Relaxed structures: Fm-3m Rb2S(111) on P63mc ZnO(10-10)

2 cells of Rb2S(111) on 3 of ZnO(10-10), with [10-1] along [0001]; the film is strained by +2.6% and −4.7% in the plane and +1.1% along its normal. The learned potential PET-MAD placed the film on the substrate, for up to three pairs of terminations. DFT then relaxed up to 6 Å on each side of the interface, with the rest of the substrate held and the rest of the film rigid, and the same atoms of each slab alone.

The interface (48 O, 20 Rb, 10 S and 48 Zn atoms), relaxed in r2SCAN+rVV10:
126
Lattice="0 5.2019 0 -9.6961 0 0 0 0 57.6" pbc="T T F"
O -8.083 3.217 7.189
O -4.851 3.217 7.189
O -1.619 3.217 7.189
Zn -8.087 5.027 7.513
Zn -4.855 5.027 7.513
Zn -1.623 5.027 7.513
Zn -6.467 2.608 7.991
Zn -3.235 2.608 7.991
Zn -0.003 2.608 7.991
O -6.471 0.644 8.118
O -3.239 0.644 8.118
O -0.007 0.644 8.118
O -6.465 3.235 9.947
O -3.233 3.235 9.947
O -0.001 3.235 9.947
Zn -6.465 5.194 10.02
Zn -3.233 5.194 10.02
Zn -0.001 5.194 10.02
O -8.081 0.644 10.897
O -4.849 0.644 10.897
O -1.617 0.644 10.897
Zn -8.081 2.624 10.865
Zn -4.849 2.624 10.865
Zn -1.617 2.624 10.865
Zn -8.08 0.002 12.751
Zn -4.848 0.002 12.751
Zn -1.616 0.002 12.751
O -8.08 3.228 12.751
O -4.848 3.228 12.751
O -1.616 3.228 12.751
O -6.464 0.627 13.684
O -3.232 0.627 13.684
O 0 0.627 13.684
Zn -6.464 2.603 13.684
Zn -3.232 2.603 13.684
Zn 0 2.603 13.684
Zn -6.464 0.002 15.55
Zn -3.232 0.002 15.55
Zn 0 0.002 15.55
O -6.464 3.228 15.55
O -3.232 3.228 15.55
O 0 3.228 15.55
O -8.08 0.627 16.483
O -4.848 0.627 16.483
O -1.616 0.627 16.483
Zn -8.08 2.603 16.483
Zn -4.848 2.603 16.483
Zn -1.616 2.603 16.483
Zn -8.08 0.002 18.349
Zn -4.848 0.002 18.349
Zn -1.616 0.002 18.349
O -8.08 3.228 18.349
O -4.848 3.228 18.349
O -1.616 3.228 18.349
O -6.464 0.627 19.282
O -3.232 0.627 19.282
O 0 0.627 19.282
Zn -6.464 2.603 19.282
Zn -3.232 2.603 19.282
Zn 0 2.603 19.282
Zn -6.464 0.002 21.148
Zn -3.232 0.002 21.148
Zn 0 0.002 21.148
O -6.464 3.228 21.148
O -3.232 3.228 21.148
O 0 3.228 21.148
O -8.08 0.627 22.081
O -4.848 0.627 22.081
O -1.616 0.627 22.081
Zn -8.08 2.603 22.081
Zn -4.848 2.603 22.081
Zn -1.616 2.603 22.081
Zn -8.083 0 23.95
Zn -1.63 0.021 23.95
O -1.612 3.251 23.921
Zn -4.824 5.196 23.949
O -8.101 3.22 23.96
O -4.819 3.215 23.956
O -0.001 0.631 24.841
Zn -6.462 2.572 24.774
O -6.45 0.605 24.873
O -3.238 0.618 24.898
Zn -3.166 2.584 24.865
Zn -0.056 2.594 24.879
O -6.439 3.155 26.734
O -3.172 3.206 26.743
Zn -0.081 5.189 26.734
O -0.064 3.217 26.762
Zn -6.447 5.146 26.768
Zn -3.149 5.168 26.827
Zn -4.758 2.289 27.148
Zn -8.138 2.367 27.197
O -8.089 0.543 27.568
O -1.6 0.703 27.633
O -4.837 0.512 27.697
Zn -1.634 2.621 27.981
Rb -5.974 3.538 29.787
Rb -9.532 0.503 29.939
S -1.712 3.145 30.186
Rb -3.555 0.605 30.387
S -6.721 0.878 31.42
Rb -8.422 3.366 32.538
Rb -2.08 3.226 34.288
Rb -6.445 0.664 34.597
S -3.385 0.643 35.695
S -8.233 3.244 35.695
Rb -0.195 0.639 36.842
Rb -5.043 3.24 36.842
Rb -3.349 0.64 39.055
Rb -8.197 3.241 39.055
S -0.153 0.643 40.202
S -5.001 3.244 40.202
Rb -6.659 0.639 41.348
Rb -1.811 3.24 41.348
Rb -0.117 0.64 43.562
Rb -4.965 3.241 43.562
S -6.617 0.643 44.709
S -1.769 3.244 44.709
Rb -3.427 0.639 45.855
Rb -8.275 3.24 45.855
Rb -6.54 0.642 48.058
Rb -1.692 3.243 48.058
S -3.355 0.649 49.241
S -8.203 3.25 49.241
Rb -0.133 0.646 50.456
Rb -4.981 3.247 50.456

The strained slab of Fm-3m Rb2S(111) alone (20 Rb and 10 S atoms), relaxed in r2SCAN+rVV10:
30
Lattice="0 5.2019 0 -9.6961 0 0 0 0 33.6" pbc="T T F"
Rb -0.171 0.63 6.612
Rb -5.015 3.229 6.612
S -6.648 0.628 7.767
S -1.801 3.232 7.769
Rb -3.455 0.63 8.949
Rb -8.299 3.229 8.948
Rb -6.544 0.621 11.133
Rb -1.694 3.224 11.135
S -3.354 0.622 12.295
S -8.202 3.223 12.295
Rb -0.164 0.619 13.442
Rb -5.012 3.22 13.442
Rb -3.317 0.619 15.655
Rb -8.166 3.22 15.655
S -0.122 0.622 16.802
S -4.97 3.223 16.802
Rb -6.628 0.619 17.948
Rb -1.779 3.22 17.948
Rb -0.086 0.619 20.162
Rb -4.934 3.22 20.162
S -6.586 0.622 21.309
S -1.738 3.223 21.309
Rb -3.396 0.619 22.455
Rb -8.244 3.22 22.455
Rb -6.509 0.622 24.658
Rb -1.661 3.223 24.658
S -3.324 0.629 25.841
S -8.172 3.23 25.841
Rb -0.102 0.625 27.056
Rb -4.95 3.226 27.056
